Relaxed structures from a DFT study of SiClOC(CH3)(CHC(CH3)(O)) adsorbed on Sc/Si-terminated ScSi(010) (axes c < a < b)

They can include metastable forms and reference structures, such as a clean host or a free molecule. Learned potentials proposed many of the starting structures, and made any amorphous part.

A slab (C5ClH7O2Sc32Si33), relaxed in rev-vdW-DF2 with the first 32 atoms held:
80
Lattice="10.8048 0 0 -0.896 10.7675 0 0 0 25" pbc="T T F"
Sc 0.619 0.673 6
Sc 6.022 0.673 6
Sc 3.096 3.365 6
Sc 8.499 3.365 6
Sc 0.171 6.057 6
Sc 5.574 6.057 6
Sc 2.648 8.749 6
Sc 8.051 8.749 6
Si 3.321 0.673 6.562
Si 8.723 0.673 6.562
Si 0.395 3.365 6.562
Si 5.798 3.365 6.562
Si 2.873 6.057 6.562
Si 8.275 6.057 6.562
Si -0.053 8.749 6.562
Si 5.35 8.749 6.562
Si 4.559 2.019 8.182
Si 9.961 2.019 8.182
Si 1.634 4.711 8.182
Si 7.036 4.711 8.182
Si 4.111 7.403 8.182
Si 9.514 7.403 8.182
Si 1.186 10.095 8.182
Si 6.588 10.095 8.182
Sc 1.858 2.019 8.744
Sc 7.26 2.019 8.744
Sc 4.335 4.711 8.744
Sc 9.738 4.711 8.744
Sc 1.41 7.403 8.744
Sc 6.812 7.403 8.744
Sc 3.887 10.095 8.744
Sc 9.289 10.095 8.744
Sc 4.544 2.001 10.936
Sc 9.928 2.01 10.932
Sc 1.626 4.689 10.945
Sc 7.05 4.734 10.923
Sc 4.12 7.421 10.926
Sc 9.542 7.396 10.949
Sc 6.591 10.131 10.932
Sc 1.196 10.054 10.954
Si 6.84 7.441 11.439
Si 1.824 1.971 11.466
Si 7.226 2.04 11.497
Si 4.344 4.736 11.472
Si 9.735 4.721 11.529
Si 3.885 10.099 11.536
Si 9.295 10.082 11.499
Si 1.435 7.363 11.551
Si 3.098 3.31 12.994
Si 5.617 6.135 12.982
Si 8.463 3.347 13.104
Si 8.056 8.737 13.148
Si 0.61 0.64 13.157
Si 6.027 0.714 13.172
Si 0.201 6.036 13.194
Si 2.663 8.7 13.198
Sc 8.723 0.67 13.58
Sc 0.338 3.313 13.579
Sc -0.06 8.736 13.608
Sc 5.372 8.764 13.573
Sc 3.317 0.671 13.701
Sc 5.754 3.511 13.719
Sc 8.203 6.019 13.792
Sc 3.047 5.891 13.852
Si 2.259 3.249 15.338
C 4.526 5.026 15.588
O 7.537 5.418 15.594
H 3.916 7.17 15.64
O 3.165 4.593 15.874
H 5.645 6.825 16
C 5.573 4.117 16.075
C 6.945 4.357 16.124
C 4.621 6.446 16.126
Cl 3.348 1.379 16.188
H 8.742 3.19 16.287
H 5.231 3.212 16.585
C 7.852 3.432 16.89
H 7.343 2.505 17.187
H 4.357 6.463 17.199
H 8.207 3.947 17.799

A slab (C5ClH7O2Sc32Si33), relaxed in rev-vdW-DF2 with the first 32 atoms held:
80
Lattice="10.8048 0 0 -0.896 10.7675 0 0 0 25" pbc="T T F"
Sc 0.619 0.673 6
Sc 6.022 0.673 6
Sc 3.096 3.365 6
Sc 8.499 3.365 6
Sc 0.171 6.057 6
Sc 5.574 6.057 6
Sc 2.648 8.749 6
Sc 8.051 8.749 6
Si 3.321 0.673 6.562
Si 8.723 0.673 6.562
Si 0.395 3.365 6.562
Si 5.798 3.365 6.562
Si 2.873 6.057 6.562
Si 8.275 6.057 6.562
Si -0.053 8.749 6.562
Si 5.35 8.749 6.562
Si 4.559 2.019 8.182
Si 9.961 2.019 8.182
Si 1.634 4.711 8.182
Si 7.036 4.711 8.182
Si 4.111 7.403 8.182
Si 9.514 7.403 8.182
Si 1.186 10.095 8.182
Si 6.588 10.095 8.182
Sc 1.858 2.019 8.744
Sc 7.26 2.019 8.744
Sc 4.335 4.711 8.744
Sc 9.738 4.711 8.744
Sc 1.41 7.403 8.744
Sc 6.812 7.403 8.744
Sc 3.887 10.095 8.744
Sc 9.289 10.095 8.744
Sc 4.562 2.032 10.944
Sc 1.617 4.702 10.928
Sc 7.022 4.715 10.935
Sc 4.117 7.412 10.927
Sc 9.497 7.415 10.918
Sc 1.187 10.096 10.946
Sc 6.614 10.098 10.942
Sc 9.971 2.01 10.972
Si 1.84 1.992 11.512
Si 7.269 2.027 11.52
Si 4.35 4.746 11.485
Si 9.709 4.692 11.453
Si 1.408 7.414 11.484
Si 6.808 7.407 11.508
Si 3.906 10.103 11.474
Si 9.312 10.095 11.554
Si 3.12 3.373 13.007
Si 0.103 6.062 12.962
Si 2.69 8.732 13.077
Si 0.627 0.674 13.222
Si 6.033 0.674 13.154
Si 8.522 3.372 13.159
Si 5.537 6.073 13.158
Si 8.072 8.749 13.185
Sc 3.332 0.633 13.611
Sc 8.723 0.681 13.617
Sc 8.256 6.058 13.575
Sc 5.355 8.752 13.586
Sc 5.786 3.384 13.716
Sc 2.708 6.006 13.71
Sc 0.04 8.637 13.844
Sc 0.525 3.539 13.85
Si 3.077 2.592 15.357
C 1.329 4.895 15.598
O 0.684 7.909 15.626
H 10.021 4.172 15.662
O 1.837 3.559 15.972
H 10.274 5.903 16.06
C 2.151 6.027 16.073
C 1.807 7.379 16.1
Cl 5.051 3.626 16.182
C -0.089 4.901 16.152
H 2.897 9.236 16.173
H 3.094 5.765 16.564
C 2.706 8.357 16.812
H 3.661 7.904 17.113
H -0.067 4.609 17.217
H 2.189 8.723 17.714

A slab (C5ClH7O2Sc32Si33), relaxed in rev-vdW-DF2 with the first 32 atoms held:
80
Lattice="10.8048 0 0 -0.896 10.7675 0 0 0 25" pbc="T T F"
Sc 0.619 0.673 6
Sc 6.022 0.673 6
Sc 3.096 3.365 6
Sc 8.499 3.365 6
Sc 0.171 6.057 6
Sc 5.574 6.057 6
Sc 2.648 8.749 6
Sc 8.051 8.749 6
Si 3.321 0.673 6.562
Si 8.723 0.673 6.562
Si 0.395 3.365 6.562
Si 5.798 3.365 6.562
Si 2.873 6.057 6.562
Si 8.275 6.057 6.562
Si -0.053 8.749 6.562
Si 5.35 8.749 6.562
Si 4.559 2.019 8.182
Si 9.961 2.019 8.182
Si 1.634 4.711 8.182
Si 7.036 4.711 8.182
Si 4.111 7.403 8.182
Si 9.514 7.403 8.182
Si 1.186 10.095 8.182
Si 6.588 10.095 8.182
Sc 1.858 2.019 8.744
Sc 7.26 2.019 8.744
Sc 4.335 4.711 8.744
Sc 9.738 4.711 8.744
Sc 1.41 7.403 8.744
Sc 6.812 7.403 8.744
Sc 3.887 10.095 8.744
Sc 9.289 10.095 8.744
Sc 9.939 2.002 10.901
Sc 7.078 4.695 10.941
Sc 1.651 4.752 10.941
Sc 9.52 7.363 10.94
Sc 1.18 10.084 10.921
Sc 6.548 10.09 10.941
Sc 4.575 2.034 10.956
Sc 4.092 7.443 10.96
Si 1.853 2.02 11.436
Si 9.253 10.053 11.433
Si 7.269 1.989 11.544
Si 9.778 4.686 11.524
Si 4.373 4.755 11.467
Si 6.805 7.394 11.475
Si 1.404 7.419 11.57
Si 3.855 10.131 11.566
Si 0.573 0.646 12.897
Si 3.102 3.42 12.998
Si 8.034 8.723 13.09
Si 5.993 0.679 13.213
Si 8.553 3.333 13.157
Si 0.174 6.044 13.2
Si 5.593 6.079 13.152
Si 2.619 8.813 13.224
Sc 5.864 3.404 13.585
Sc 8.276 6.045 13.577
Sc 5.361 8.747 13.601
Sc 0.46 3.24 13.671
Sc 2.894 6.06 13.711
Sc -0.094 8.821 13.677
Sc 8.835 0.603 13.801
Sc 3.064 0.844 13.889
Si 3.953 3.485 15.336
O 9.786 0.388 15.589
C 1.608 1.875 15.596
H 9.462 8.488 15.612
H 0.795 3.949 15.756
O 3.004 2.168 15.889
C -0.76 10.581 15.916
C 1.355 0.482 15.963
H 10.409 2.589 15.973
C 0.649 2.91 16.146
Cl 2.958 5.393 16.223
C 9.968 9.145 16.371
H 1.303 10.702 16.401
H 0.146 8.729 16.637
H 0.767 3.033 17.237
H 9.299 9.05 17.243

A slab (C5ClH7O2Sc32Si33), relaxed in rev-vdW-DF2 with the first 32 atoms held:
80
Lattice="10.8048 0 0 -0.896 10.7675 0 0 0 25" pbc="T T F"
Sc 0.619 0.673 6
Sc 6.022 0.673 6
Sc 3.096 3.365 6
Sc 8.499 3.365 6
Sc 0.171 6.057 6
Sc 5.574 6.057 6
Sc 2.648 8.749 6
Sc 8.051 8.749 6
Si 3.321 0.673 6.562
Si 8.723 0.673 6.562
Si 0.395 3.365 6.562
Si 5.798 3.365 6.562
Si 2.873 6.057 6.562
Si 8.275 6.057 6.562
Si -0.053 8.749 6.562
Si 5.35 8.749 6.562
Si 4.559 2.019 8.182
Si 9.961 2.019 8.182
Si 1.634 4.711 8.182
Si 7.036 4.711 8.182
Si 4.111 7.403 8.182
Si 9.514 7.403 8.182
Si 1.186 10.095 8.182
Si 6.588 10.095 8.182
Sc 1.858 2.019 8.744
Sc 7.26 2.019 8.744
Sc 4.335 4.711 8.744
Sc 9.738 4.711 8.744
Sc 1.41 7.403 8.744
Sc 6.812 7.403 8.744
Sc 3.887 10.095 8.744
Sc 9.289 10.095 8.744
Sc 4.545 2.02 10.944
Sc 9.965 2.012 10.942
Sc 1.64 4.706 10.929
Sc 7.026 4.721 10.944
Sc 4.121 7.399 10.927
Sc 9.515 7.42 10.948
Sc 1.193 10.098 10.938
Sc 6.605 10.088 10.944
Si 1.851 2.02 11.508
Si 7.232 1.997 11.461
Si 4.328 4.713 11.518
Si 9.756 4.748 11.457
Si 1.413 7.399 11.5
Si 6.823 7.404 11.539
Si 3.899 10.091 11.489
Si 9.292 10.094 11.523
Si 8.489 3.395 12.953
Si 0.649 0.645 13.115
Si 0.179 6.03 13.086
Si 2.679 8.745 13.11
Si 6.039 0.654 13.161
Si 3.059 3.362 13.177
Si 5.558 6.055 13.17
Si 8.059 8.778 13.167
Sc 3.333 0.657 13.593
Sc 5.783 3.321 13.611
Sc 2.853 6.057 13.622
Sc 5.352 8.747 13.592
Sc 8.76 0.754 13.682
Sc 0.323 3.33 13.693
Sc 8.298 6.041 13.808
Sc -0.012 8.699 13.807
Si 7.8 3.652 15.316
O 0.323 8.169 15.665
Cl 9.795 2.322 15.847
O 8.177 5.166 15.919
H 2.685 7.008 15.923
C 9.001 6.349 15.992
C 0.554 7.01 16.294
H 7.236 7.584 16.323
C -0.433 6.081 16.435
H 8.795 8.351 16.73
C 1.965 6.797 16.753
C 8.234 7.407 16.76
H -0.207 5.126 16.92
H 2.13 5.783 17.142
H 2.254 7.527 17.528
H 8.098 7.113 17.819
